Relaxed point defects in Pd3Te4 (C2/m)

Each is one defect in a periodic cell, named by the atoms that it adds and removes. Nearby atoms may have rearranged, and its site needn't be the most stable one. Unless it was free, the lattice is the bulk crystal's, which may come from another functional.

One interstitial O atom (OPd30Te40), relaxed in r2SCAN with the lattice free:
71
Lattice="-2.9581 -10.3983 -5.9777 0.0005 20.7964 0.0002 19.2993 20.7971 11.9778" pbc="T T T"
Pd -0.544 -6.258 -4.327
Pd -0.501 -2.1 -4.348
Pd -0.6 2.064 -4.338
Pd -0.565 6.206 -4.33
Pd -0.571 10.388 -4.324
O 1.868 0.524 -2.936
Te 0.115 8.284 -2.756
Te 0.093 -4.181 -2.725
Te -0.043 -0.015 -2.737
Te 0.083 4.121 -2.722
Te 0.095 12.47 -2.735
Te 1.918 10.392 -0.167
Te 1.906 2.08 -0.114
Te 1.9 6.222 -0.139
Te 1.867 14.553 -0.148
Te 1.859 18.724 -0.139
Pd 0.028 8.297 -0.015
Pd 6.727 14.536 0.048
Pd 6.719 2.095 0.07
Pd 6.735 6.242 0.056
Pd 6.775 10.39 0.092
Pd 6.666 18.695 0.097
Te 4.827 4.155 0.23
Te 4.834 8.326 0.221
Te 4.788 12.477 0.198
Te 4.794 16.62 0.221
Te 4.775 20.791 0.249
Pd 9.159 6.235 1.706
Pd 9.327 10.395 1.652
Pd 9.154 14.556 1.701
Pd 9.12 18.703 1.726
Pd 9.137 22.872 1.721
Te 6.6 6.217 2.807
Te 6.735 10.383 2.82
Te 6.61 14.519 2.804
Te 6.578 18.682 2.838
Te 6.598 22.869 2.817
Te 9.761 8.332 3.315
Te 9.848 12.47 3.286
Te 9.841 16.627 3.3
Te 9.807 20.787 3.309
Te 9.851 24.952 3.299
Pd 7.195 8.298 4.43
Pd 13.707 10.395 4.43
Pd 7.295 12.463 4.42
Pd 7.258 16.604 4.412
Pd 7.264 20.786 4.405
Pd 7.238 24.937 4.41
Te 11.563 14.567 5.896
Te 11.606 18.725 5.903
Te 11.593 22.863 5.891
Te 11.544 27.032 5.893
Te 11.446 10.387 5.958
Pd 16.256 10.389 5.992
Pd 16.308 14.536 6.034
Pd 16.316 22.891 6.012
Pd 16.299 27.039 6.026
Te 14.546 20.785 6.103
Te 14.399 12.466 6.169
Te 14.449 16.635 6.167
Te 14.43 24.965 6.164
Te 14.386 29.122 6.157
Te 16.231 18.73 8.745
Te 16.146 22.868 8.774
Te 16.152 27.025 8.76
Te 16.185 31.185 8.752
Te 16.143 35.35 8.762
Pd 16.873 29.101 10.335
Pd 16.856 33.27 10.339
Pd 16.839 24.955 10.359
Pd 16.833 37.429 10.354
